Relaxed structures: P-3m1 Ag2F(01-11) on P63/mmc Ti2AlN(0001)

3 cells of Ag2F(01-11) on 7 of Ti2AlN(0001), with [2-1-10] along [11-20]; the film is strained by +0.2% and −4.1% in the plane and +3.5% along its normal. The learned potential PET-MAD placed the film on the substrate, for up to three pairs of terminations. DFT then relaxed up to 6 Å on each side of the interface, with the rest of the substrate held and the rest of the film rigid, and the same atoms of each slab alone.

The interface (30 Ag, 14 Al, 15 F, 14 N and 28 Ti atoms), relaxed in r2SCAN+rVV10:
101
Lattice="2.9751 0 0 -1.4876 18.0358 0 0 0 38.4" pbc="T T F"
Al 0.001 1.715 7.176
Al 1.489 4.291 7.176
Al 0.001 6.868 7.176
Al 1.489 9.444 7.176
Al 0.001 12.021 7.176
Al 1.489 14.597 7.176
Al 0.001 17.174 7.176
Ti 1.487 0.858 9.404
Ti 0 3.434 9.404
Ti 1.487 6.011 9.404
Ti 0 8.588 9.404
Ti 1.487 11.164 9.404
Ti 0 13.741 9.404
Ti 1.487 16.317 9.404
N 2.974 0.001 10.575
N 1.486 2.577 10.575
N -0.001 5.154 10.575
N 1.486 7.73 10.575
N -0.001 10.307 10.575
N 1.486 12.883 10.575
N -0.001 15.46 10.575
Ti -0.001 1.718 11.737
Ti 1.487 4.294 11.737
Ti -0.001 6.871 11.737
Ti 1.487 9.447 11.737
Ti -0.001 12.024 11.737
Ti 1.487 14.601 11.737
Ti -0.001 17.177 11.737
Al 1.488 0.859 13.943
Al 0 3.435 13.943
Al 1.488 6.012 13.943
Al 0 8.588 13.943
Al 1.488 11.165 13.943
Al 0 13.742 13.943
Al 1.488 16.318 13.943
Ti 0 1.711 16.142
Ti 1.488 4.313 16.156
Ti 0 6.897 16.184
Ti 1.488 9.447 16.18
Ti 0 12.024 16.182
Ti 1.487 14.587 16.238
Ti 0 17.137 16.188
N 1.487 2.571 17.307
N 0 5.176 17.294
N 0 10.332 17.322
N 1.487 12.877 17.338
N 1.487 17.975 17.313
N 1.488 7.753 17.385
N 0 15.415 17.419
Ti 1.487 0.783 18.375
Ti -0.001 3.485 18.427
Ti 1.487 5.968 18.451
Ti 0 8.666 18.516
Ti 1.487 11.156 18.496
Ti -0.001 13.692 18.629
Ti 1.487 16.264 18.562
F -0.001 1.713 19.456
F 0 6.85 19.655
F 1.487 12.704 19.871
Ag 1.486 4.246 20.802
Ag 0 10.28 20.818
Ag -0.001 17.383 20.903
Ag 1.486 14.973 21.127
Ag 1.488 8.09 21.51
Ag 0 1.935 21.723
F 1.489 5.488 22.854
F -0.002 11.482 22.862
F 1.483 17.39 23.21
Ag -0.003 15.559 23.55
Ag 1.485 13.25 23.585
Ag 0 3.721 23.715
Ag 0 7.28 23.738
Ag 1.486 9.685 23.705
Ag 1.488 1.26 23.854
Ag 0 0.494 26.048
Ag 1.487 6.506 26.048
Ag 0 12.518 26.048
Ag 1.484 2.827 26.083
F -0.002 4.668 26.07
Ag -0.004 8.839 26.083
F 1.486 10.68 26.07
Ag 1.484 14.851 26.083
F -0.002 16.692 26.07
Ag -0.004 1.984 28.471
F 1.489 3.808 28.513
Ag -0.003 5.68 28.489
Ag 1.484 7.995 28.471
F 0.001 9.82 28.513
Ag 1.484 11.692 28.489
Ag -0.004 14.007 28.471
F 1.489 15.832 28.513
Ag -0.003 17.704 28.489
Ag 1.478 1.289 30.884
Ag 1.479 4.933 30.88
Ag -0.009 7.301 30.884
Ag -0.008 10.945 30.88
Ag 1.478 13.313 30.884
Ag 1.479 16.957 30.88
F 0.003 3.114 31.241
F 1.491 9.126 31.241
F 0.003 15.138 31.241

The strained slab of P-3m1 Ag2F(01-11) alone (30 Ag and 15 F atoms), relaxed in r2SCAN+rVV10:
45
Lattice="2.9751 0 0 -1.4876 18.0358 0 0 0 24" pbc="T T F"
F 1.484 0.166 6.885
F -0.003 6.178 6.884
F 1.483 12.19 6.886
Ag -0.002 2.003 7.2
Ag 1.486 4.357 7.197
Ag 1.485 8.014 7.2
Ag -0.003 10.369 7.198
Ag -0.004 14.026 7.2
Ag 1.484 16.381 7.197
Ag 1.486 1.285 9.598
Ag -0.002 3.592 9.58
F 1.485 5.463 9.557
Ag -0.002 7.296 9.599
Ag 1.485 9.604 9.58
F -0.003 11.475 9.558
Ag 1.485 13.308 9.598
Ag -0.002 15.616 9.58
F 1.485 17.487 9.558
Ag 0 0.451 11.983
Ag 1.484 2.783 12.018
F -0.002 4.624 12.005
Ag 1.487 6.463 11.983
Ag -0.004 8.795 12.018
F 1.486 10.636 12.005
Ag 0 12.474 11.983
Ag 1.484 14.807 12.018
F -0.002 16.648 12.005
Ag -0.004 1.94 14.406
F 1.489 3.765 14.448
Ag -0.003 5.636 14.424
Ag 1.484 7.952 14.406
F 0.001 9.777 14.448
Ag 1.484 11.648 14.424
Ag -0.004 13.964 14.406
F 1.489 15.789 14.448
Ag -0.003 17.66 14.424
Ag 1.479 1.246 16.819
Ag 1.479 4.889 16.815
Ag -0.009 7.258 16.819
Ag -0.008 10.902 16.815
Ag 1.479 13.27 16.819
Ag 1.479 16.913 16.815
F 0.003 3.07 17.176
F 1.491 9.082 17.176
F 0.003 15.094 17.176
